Relaxed surfaces of MnNaMo7Sr5Ca2O32 (P-4)

Miller indices refer to the conventional cell with roughly a = 5.3 Å, c = 23.4 Å. A slab's termination, or an adsorbate's site, needn't be the most stable one. Unless it was free, the lattice is the bulk crystal's, which may come from another functional.

A (001) slab (2 Ca, 1 Mn, 7 Mo, 1 Na, 32 O and 5 Sr atoms), relaxed in r2SCAN+rVV10 with the first 28 atoms held:
48
Lattice="5.3161 0 0 0 5.3161 0 0 0 37.7918" pbc="T T F"
O 0.716 1.352 12.479
O 4.6 3.964 12.479
O 3.376 1.406 13.583
O 1.94 3.91 13.583
Sr 0 0 14.51
Mo 2.658 2.658 14.603
O 1.357 1.898 15.553
O 3.959 3.418 15.553
O 3.907 0.828 16.463
O 1.409 4.488 16.463
Mo 2.658 0 17.417
Ca 0 2.658 17.43
O 1.843 1.25 18.375
O 3.473 4.066 18.375
O 4.578 1.279 19.327
O 0.738 4.037 19.327
Mo 0 0 20.315
Sr 2.658 2.658 20.315
O 1.279 0.738 21.303
O 4.037 4.578 21.303
O 4.066 1.843 22.255
O 1.25 3.473 22.255
Ca 2.658 0 23.2
Mo 0 2.658 23.213
O 0.828 1.409 24.167
O 4.488 3.907 24.167
O 3.418 1.357 25.077
O 1.898 3.959 25.077
O 4.616 1.092 7.637
O 0.7 4.224 7.637
Mn 0 0 8.545
Na 2.658 2.658 8.805
O 1.135 0.715 9.447
O 4.181 4.601 9.447
O 4.011 1.954 10.555
O 1.305 3.362 10.555
Sr 2.658 0 11.535
Mo 0 2.658 11.513
Mo 2.658 2.658 26.03
Sr 0 0 26.114
O 1.412 1.911 27.042
O 3.904 3.405 27.042
O 3.958 0.811 28.112
O 1.358 4.505 28.112
Mo 2.658 0 29.042
Sr 0 2.658 29.054
O 1.857 1.2 30.035
O 3.459 4.117 30.035

A (001) slab (4 Ca, 2 Mn, 14 Mo, 2 Na, 64 O and 10 Sr atoms), relaxed in r2SCAN+rVV10 with the first 52 atoms held:
96
Lattice="5.3161 0 0 0 5.3161 0 0 0 61.2037" pbc="T T F"
O 1.843 1.25 18.375
O 3.473 4.066 18.375
O 4.578 1.279 19.327
O 0.738 4.037 19.327
Mo 0 0 20.315
Sr 2.658 2.658 20.315
O 1.279 0.738 21.303
O 4.037 4.578 21.303
O 4.066 1.843 22.255
O 1.25 3.473 22.255
Ca 2.658 0 23.2
Mo 0 2.658 23.213
O 0.828 1.409 24.167
O 4.488 3.907 24.167
O 3.418 1.357 25.077
O 1.898 3.959 25.077
Mo 2.658 2.658 26.027
Sr 0 0 26.12
O 1.406 1.94 27.047
O 3.91 3.376 27.047
O 3.964 0.716 28.151
O 1.352 4.6 28.151
Mo 2.658 0 29.123
Sr 0 2.658 29.073
O 1.97 1.305 30.092
O 3.347 4.011 30.092
O 4.639 1.129 31.112
O 0.677 4.187 31.112
Mn 0 0 32.021
Na 2.658 2.658 32.021
O 1.129 0.677 32.93
O 4.187 4.639 32.93
O 4.011 1.97 33.95
O 1.305 3.347 33.95
Mo 0 2.658 34.919
Sr 2.658 0 34.969
O 0.716 1.352 35.891
O 4.6 3.964 35.891
O 3.376 1.406 36.995
O 1.94 3.91 36.995
Sr 0 0 37.922
Mo 2.658 2.658 38.015
O 1.357 1.898 38.965
O 3.959 3.418 38.965
O 3.907 0.828 39.875
O 1.409 4.488 39.875
Mo 2.658 0 40.828
Ca 0 2.658 40.842
O 1.843 1.25 41.787
O 3.473 4.066 41.787
O 4.578 1.279 42.739
O 0.738 4.037 42.739
O 4.616 1.093 7.64
O 0.7 4.223 7.64
Mn 0 0 8.547
Na 2.658 2.658 8.813
O 1.136 0.714 9.449
O 4.18 4.602 9.449
O 4.016 1.952 10.563
O 1.3 3.364 10.563
Sr 2.658 0 11.537
Mo 0 2.658 11.526
O 0.728 1.355 12.49
O 4.589 3.961 12.49
O 3.38 1.406 13.578
O 1.936 3.91 13.578
Sr 0 0 14.513
Mo 2.658 2.658 14.597
O 1.36 1.898 15.551
O 3.956 3.418 15.551
O 3.908 0.828 16.464
O 1.409 4.488 16.464
Mo 2.658 0 17.417
Ca 0 2.658 17.43
Mo 0 0 43.727
Sr 2.658 2.658 43.728
O 1.28 0.736 44.715
O 4.036 4.58 44.715
O 4.065 1.845 45.67
O 1.252 3.471 45.67
Ca 2.658 0 46.614
Mo 0 2.658 46.628
O 0.825 1.403 47.576
O 4.491 3.913 47.576
O 3.422 1.378 48.5
O 1.894 3.938 48.5
Sr 0 0 49.53
Mo 2.658 2.658 49.469
O 1.411 1.898 50.473
O 3.905 3.418 50.473
O 3.955 0.819 51.524
O 1.361 4.497 51.524
Mo 2.658 0 52.453
Sr 0 2.658 52.477
O 1.854 1.194 53.45
O 3.462 4.122 53.45
